Relaxed structures: Al0.5625Ga0.4375N/In0.125Al0.875N on AlN(0001)

Each layer is strained to the substrate's lattice, and an alloy is one quasirandom cell.

A superlattice of the two layers (Al34Ga10In4N48), relaxed in r2SCAN:
96
Lattice="6.204 0 0 -3.102 5.3728 0 0 0 30.66" pbc="T T T"
N 1.563 0.91 0.635
N 4.641 0.911 0.645
N 3.104 3.538 0.562
N -0.002 3.538 0.858
Al 0.003 1.747 1.301
Al 3.099 1.788 1.265
Ga -1.584 4.475 1.34
Ga 1.584 4.471 1.334
N 0.035 1.779 3.197
N 3.067 1.811 3.166
N 1.57 4.43 3.27
N -1.566 4.468 3.285
Al 1.558 0.891 3.831
Ga 4.647 0.896 3.842
Al 0 3.56 3.818
Al 3.106 3.56 3.869
N 1.593 0.874 5.712
N 0.001 3.606 5.713
N 4.619 0.875 5.78
N 3.106 3.565 5.759
Al -1.545 4.474 6.339
Al 1.55 4.463 6.343
Ga 0.012 1.784 6.367
Al 3.095 1.782 6.37
N -1.546 4.518 8.235
N 1.549 4.475 8.225
N 0.037 1.766 8.304
N 3.066 1.763 8.252
Al 1.557 0.888 8.915
Ga 4.649 0.891 8.923
Ga -0.002 3.584 8.912
Ga 3.107 3.579 8.888
N 1.552 0.931 10.814
N 3.107 3.546 10.826
N 4.656 0.933 10.881
N -0.001 3.545 10.853
Al 0.011 1.789 11.476
Al 3.094 1.793 11.453
Ga -1.555 4.482 11.482
Ga 1.558 4.471 11.482
N 3.063 1.827 13.335
N 0.038 1.819 13.383
N 1.559 4.439 13.419
N -1.559 4.479 13.432
Al 1.571 0.902 13.988
Ga 4.632 0.906 13.99
Al -0.001 3.6 14.011
Al 3.104 3.574 14.023
N 1.68 0.848 15.852
N 4.525 0.847 15.912
N 3.102 3.577 15.934
N 0 3.726 15.891
Al -1.558 4.504 16.524
Al 1.559 4.495 16.537
In 0.009 1.788 16.616
Al 3.095 1.793 16.579
N -1.674 4.572 18.415
N 1.669 4.566 18.423
N 3.097 1.797 18.524
N -0.001 1.673 18.702
Al 3.101 3.607 19.114
Al 1.562 0.888 19.195
Al 4.637 0.887 19.189
In -0.006 3.651 19.236
N 3.102 3.588 21.042
N 1.561 0.877 21.101
N 4.641 0.877 21.098
N -0.001 3.581 21.333
Al -0.002 1.758 21.745
Al 3.101 1.797 21.691
Al -1.579 4.478 21.76
Al 1.577 4.478 21.757
N -0.001 1.777 23.647
N 3.101 1.807 23.577
N -1.577 4.479 23.631
N 1.576 4.479 23.629
Al 1.571 0.894 24.21
Al 4.631 0.894 24.21
Al -0.001 3.6 24.195
Al 3.101 3.574 24.251
N 1.68 0.842 26.068
N 4.522 0.842 26.068
N -0.001 3.725 26.084
N 3.101 3.573 26.151
Al -1.556 4.499 26.731
Al 1.555 4.499 26.733
In -0.001 1.784 26.804
Al 3.101 1.784 26.775
N -1.671 4.566 28.62
N 1.669 4.566 28.624
N 3.102 1.789 28.714
N -0.001 1.665 28.89
Al 3.102 3.598 29.301
Al 1.565 0.886 29.388
Al 4.637 0.887 29.392
In -0.002 3.642 29.431

A superlattice of the two layers (Al36Ga9In3N48), relaxed in r2SCAN:
96
Lattice="6.204 0 0 -3.102 5.3728 0 0 0 30.66" pbc="T T T"
N 0.034 1.784 0.648
N 3.067 1.811 0.618
N 1.571 4.434 0.662
N -1.569 4.472 0.677
Al 0 3.572 1.244
Al 1.556 0.887 1.271
Ga 4.647 0.891 1.283
Al 3.105 3.57 1.296
N 1.591 0.871 3.157
N 4.618 0.873 3.225
N 0 3.612 3.15
N 3.105 3.569 3.194
Ga 0.011 1.787 3.811
Al 3.094 1.785 3.813
Al -1.547 4.474 3.789
Al 1.55 4.463 3.792
N 3.065 1.764 5.704
N -1.55 4.515 5.691
N 1.549 4.472 5.681
N 0.036 1.765 5.757
Al 1.557 0.887 6.373
Ga 4.647 0.889 6.378
Ga -0.004 3.583 6.371
Ga 3.105 3.577 6.357
N 1.552 0.926 8.279
N 4.652 0.928 8.344
N -0.003 3.543 8.317
N 3.105 3.542 8.306
Al 0.009 1.784 8.939
Al 3.093 1.785 8.933
Ga -1.552 4.48 8.96
Ga 1.553 4.47 8.959
N 0.037 1.81 10.844
N 3.063 1.812 10.824
N 1.551 4.434 10.907
N -1.552 4.475 10.923
Al 1.557 0.901 11.482
Ga 4.645 0.905 11.483
Al -0.001 3.575 11.505
Al 3.103 3.568 11.498
N 1.595 0.886 13.37
N 4.611 0.886 13.426
N 0.001 3.617 13.409
N 3.103 3.568 13.394
Ga 0.007 1.775 14.027
Al 3.096 1.795 14.046
Al -1.567 4.488 13.997
Al 1.569 4.481 14.007
N 1.67 4.548 15.883
N -1.671 4.553 15.876
N 0.003 1.655 15.956
N 3.1 1.792 15.973
Al 1.548 0.887 16.591
Al 4.657 0.887 16.585
In -0.002 3.597 16.641
Al 3.103 3.597 16.567
N 1.548 0.891 18.511
N 4.658 0.892 18.508
N 3.104 3.591 18.487
N 0.001 3.583 18.748
Al 3.103 1.798 19.111
Al 0 1.768 19.19
Al -1.576 4.488 19.181
Al 1.577 4.488 19.178
N 3.103 1.807 21.009
N 0 1.783 21.092
N -1.573 4.486 21.062
N 1.574 4.486 21.061
Al 0.001 3.607 21.639
Al 1.574 0.898 21.655
Al 4.631 0.898 21.655
Al 3.102 3.579 21.682
N 1.68 0.847 23.52
N 4.523 0.846 23.521
N 0 3.729 23.534
N 3.101 3.576 23.593
Al 3.102 1.789 24.233
Al -1.557 4.501 24.184
Al 1.557 4.501 24.187
In 0 1.79 24.265
N -1.672 4.565 26.079
N 1.669 4.565 26.084
N 3.101 1.793 26.187
N -0.002 1.668 26.36
Al 3.101 3.604 26.782
Al 1.564 0.883 26.858
Al 4.638 0.883 26.862
In -0.003 3.646 26.904
N 3.103 3.583 28.725
N 1.563 0.869 28.771
N 4.64 0.872 28.78
N -0.003 3.578 29.005
Al 0.002 1.753 29.414
Al 3.098 1.79 29.379
Al -1.576 4.475 29.448
Al 1.574 4.471 29.443
